Relaxed structures from a DFT study of one He atom on free-standing monolayer h-BN with a single B vacancy

They can include metastable forms, forms that only their symmetry keeps from distorting, and reference structures, such as a clean host or a free molecule. Many lattices were held, and may come from another functional. Learned potentials proposed many of the starting structures, and made any amorphous part.

A sheet (35 B, 1 He and 36 N atoms, net moment 1 μB), relaxed in r2SCAN+rVV10:
72
Lattice="14.9898 0 0 -7.4949 12.9816 0 0 0 14" pbc="T T F"
N 6.136 12.171 4.568
B 12.494 0.011 4.743
N 4.983 10.076 4.745
B 3.743 10.81 4.744
B 6.249 10.783 4.733
N 3.743 12.253 4.739
B 4.996 0.004 4.816
N 5.003 1.445 4.805
N 7.499 1.44 4.796
N 9.996 1.44 4.8
B 3.761 2.174 4.83
B 6.252 2.163 4.805
B 8.748 2.161 4.812
B 11.244 2.161 4.85
N 3.756 3.612 4.845
N 6.251 3.604 4.818
N 8.748 3.602 4.841
B 5.004 4.328 4.83
B 7.5 4.323 4.836
N 4.998 5.767 4.83
N 7.498 5.763 4.85
B 3.749 6.489 4.831
B 6.247 6.482 4.833
N 1.246 7.934 4.839
N 3.743 7.927 4.804
N 6.243 7.92 4.819
B 4.993 8.639 4.788
B 7.492 8.635 4.844
B -0.004 8.655 4.843
B 2.495 8.651 4.804
N -0.005 10.097 4.814
N 2.493 10.093 4.773
N 7.487 10.071 4.829
B -1.254 10.818 4.823
B 1.245 10.815 4.785
N -3.75 12.262 4.84
N -1.252 12.26 4.804
N 1.248 12.257 4.775
B -0.001 12.98 4.79
B 2.497 12.98 4.768
B 2.494 0.032 4.853
N 12.493 1.44 4.853
N 2.516 1.46 4.854
N 1.26 3.626 4.931
N 11.245 3.602 4.895
B -2.498 4.326 4.924
B 0.003 4.333 4.939
B 2.508 4.336 4.88
B 9.996 4.323 4.876
N -2.498 5.77 4.915
N 0 5.774 4.908
N 2.5 5.774 4.862
N 9.996 5.765 4.889
B -3.748 6.489 4.899
B -1.25 6.493 4.902
B 1.249 6.493 4.871
B 8.746 6.483 4.872
N -3.75 7.933 4.888
N -1.253 7.935 4.876
N 8.744 7.924 4.876
B -2.502 8.656 4.873
B 9.988 8.651 4.88
N -5.001 10.095 4.871
N -2.504 10.098 4.852
B -3.754 10.82 4.856
B 8.712 10.803 4.857
N -6.157 12.208 4.879
B 1.28 2.176 4.954
B 13.731 2.154 4.958
N -1.246 3.611 4.953
N 0.022 1.581 5.132
He 14.922 0.029 9.432

A sheet (35 B, 1 He and 36 N atoms, net moment 1 μB), relaxed in r2SCAN+rVV10:
72
Lattice="14.9898 0 0 -7.4949 12.9816 0 0 0 14" pbc="T T F"
N 6.141 12.183 5.4
B 7.501 0.014 5.647
B 10 0.013 5.621
B 12.502 0.025 5.585
N 2.499 10.107 5.639
N 4.99 10.09 5.612
B 1.252 10.83 5.646
B 3.749 10.824 5.605
B 6.255 10.798 5.587
N 1.255 12.273 5.631
N 3.75 12.267 5.59
B 2.5 0.048 5.703
B 5.002 0.02 5.671
N 2.523 1.475 5.723
N 5.01 1.46 5.671
N 7.506 1.456 5.656
N 10.004 1.455 5.652
N 12.501 1.454 5.7
B 3.769 2.189 5.704
B 6.259 2.179 5.673
B 8.755 2.176 5.671
B 11.252 2.175 5.703
N 3.763 3.628 5.728
N 6.258 3.62 5.695
N 8.756 3.617 5.708
B 5.011 4.343 5.713
B 7.507 4.338 5.711
B 10.004 4.338 5.741
N 2.506 5.789 5.743
N 5.005 5.782 5.717
N 7.505 5.778 5.731
B 1.255 6.508 5.747
B 3.755 6.504 5.715
B 6.254 6.497 5.717
B 8.753 6.498 5.746
N -1.246 7.95 5.74
N 1.252 7.949 5.711
N 3.749 7.942 5.685
N 6.25 7.936 5.7
N 8.75 7.939 5.746
B -4.996 8.666 5.739
B -2.495 8.671 5.733
B 0.003 8.67 5.709
B 2.501 8.666 5.677
B 4.999 8.654 5.665
B 7.498 8.65 5.717
N -4.995 10.111 5.721
N -2.497 10.113 5.705
N 0.002 10.112 5.674
N 7.493 10.086 5.693
B -3.748 10.836 5.704
B -1.247 10.833 5.678
B 8.718 10.819 5.706
N -6.152 12.224 5.7
N -3.743 12.277 5.687
N -1.245 12.275 5.659
B -1.251 2.167 5.816
B 1.287 2.191 5.824
N -1.239 3.625 5.818
N 1.266 3.64 5.807
N 11.252 3.617 5.755
B -2.491 4.341 5.788
B 0.01 4.348 5.811
B 2.515 4.351 5.761
N -2.491 5.784 5.781
N 0.006 5.789 5.78
N 10.003 5.78 5.758
B -3.741 6.505 5.765
B -1.244 6.508 5.77
N -3.743 7.949 5.75
N 0.029 1.594 5.996
He 6.968 11.87 8.6

A sheet (35 B, 1 He and 36 N atoms, net moment 1 μB), relaxed in r2SCAN+rVV10:
72
Lattice="14.9898 0 0 -7.4949 12.9816 0 0 0 14" pbc="T T F"
He 0.463 0.601 5.406
N 6.133 12.161 7.974
B 6.247 10.773 8.148
B 12.493 0 8.168
N 5 1.433 8.245
N 7.496 1.429 8.233
N 9.995 1.428 8.237
B 8.746 2.149 8.25
B 6.249 2.152 8.241
N 6.248 3.593 8.25
N 3.74 7.916 8.224
N 6.241 7.909 8.238
B 2.492 8.64 8.226
B 4.99 8.628 8.206
N -0.007 10.085 8.248
N 2.49 10.081 8.197
N 4.981 10.065 8.163
B 1.243 10.804 8.215
B 3.74 10.799 8.165
N -1.255 12.248 8.246
N 1.246 12.246 8.208
N 3.742 12.242 8.166
B -0.003 12.969 8.228
B 2.496 12.968 8.2
B 2.491 0.021 8.3
N 2.512 1.448 8.297
N 12.492 1.427 8.293
B 11.243 2.149 8.292
B 3.758 2.162 8.268
N 3.752 3.601 8.275
N 8.746 3.59 8.281
N 11.243 3.59 8.344
B 2.505 4.324 8.31
B 5 4.316 8.257
B 7.497 4.311 8.27
B 9.994 4.311 8.32
N -0.003 5.763 8.347
N 2.497 5.763 8.283
N 4.995 5.755 8.251
N 7.495 5.752 8.279
N 9.993 5.753 8.332
B -1.253 6.482 8.344
B 1.246 6.482 8.3
B 3.746 6.477 8.251
B 6.245 6.471 8.256
B 8.743 6.471 8.307
B 11.239 6.478 8.344
N -3.753 7.922 8.332
N -1.255 7.923 8.315
N 1.243 7.922 8.265
N 8.741 7.912 8.307
B -2.505 8.644 8.315
B -0.006 8.643 8.276
B 7.489 8.624 8.267
B 9.985 8.639 8.318
N -5.004 10.084 8.31
N -2.506 10.087 8.292
N 7.485 10.06 8.251
B -3.757 10.809 8.297
B -1.256 10.806 8.262
B 8.709 10.792 8.294
N -6.161 12.197 8.339
N -3.753 12.251 8.284
B -2.502 12.974 8.259
B 13.73 2.141 8.409
B 1.277 2.165 8.403
N -1.248 3.599 8.404
N 1.257 3.614 8.373
B 0.001 4.322 8.384
B 12.489 4.314 8.374
N -2.501 5.758 8.363
N 0.021 1.57 8.594

A sheet (35 B, 1 He and 36 N atoms, net moment 1 μB), relaxed in r2SCAN+rVV10:
72
Lattice="14.9898 0 0 -7.4949 12.9816 0 0 0 14" pbc="T T F"
He 0.711 1.043 5.393
N 6.129 12.159 7.975
N 4.975 10.062 8.144
B 3.734 10.796 8.146
B 6.241 10.769 8.135
N 3.736 12.239 8.149
N 4.992 1.43 8.229
N 7.489 1.426 8.206
N 9.988 1.425 8.211
B 6.242 2.148 8.22
B 8.739 2.146 8.221
N 6.241 3.589 8.23
B 4.993 4.313 8.245
B 7.49 4.308 8.244
N 4.989 5.752 8.238
B 3.739 6.474 8.239
B 6.238 6.467 8.236
N 1.236 7.92 8.243
N 3.734 7.913 8.207
N 6.234 7.906 8.217
B -0.013 8.641 8.248
B 2.486 8.637 8.205
B 4.984 8.625 8.187
B 7.483 8.62 8.245
N -0.014 10.082 8.218
N 2.484 10.078 8.173
N 7.478 10.056 8.233
B -1.263 10.803 8.232
B 1.236 10.801 8.188
N -1.262 12.246 8.219
N 1.239 12.243 8.18
B -2.51 12.971 8.239
B -0.01 12.966 8.2
B 2.489 12.965 8.176
B 4.992 12.979 8.161
B 2.483 0.017 8.294
N 2.503 1.445 8.296
N 12.486 1.425 8.285
B 11.236 2.146 8.271
B 3.75 2.158 8.26
N 3.745 3.597 8.271
N 8.739 3.587 8.25
N 11.236 3.587 8.316
B 2.499 4.322 8.307
B 9.987 4.308 8.288
B 12.482 4.312 8.35
N 7.488 5.748 8.254
N 9.986 5.75 8.299
N -2.507 5.755 8.332
N -0.01 5.76 8.328
N 2.49 5.76 8.276
B -1.26 6.479 8.318
B 1.239 6.479 8.284
B 8.737 6.468 8.278
B 11.232 6.475 8.311
N -3.759 7.919 8.299
N -1.262 7.921 8.285
N 8.734 7.909 8.28
B -2.511 8.642 8.283
B 9.978 8.636 8.29
N -5.01 10.081 8.288
N -2.513 10.084 8.262
B -3.764 10.806 8.275
B 8.703 10.788 8.28
N -6.169 12.192 8.34
N -3.76 12.248 8.269
B 13.723 2.14 8.406
B 1.269 2.162 8.407
N -1.255 3.598 8.391
N 1.25 3.612 8.372
B -0.006 4.32 8.373
N 0.012 1.571 8.607
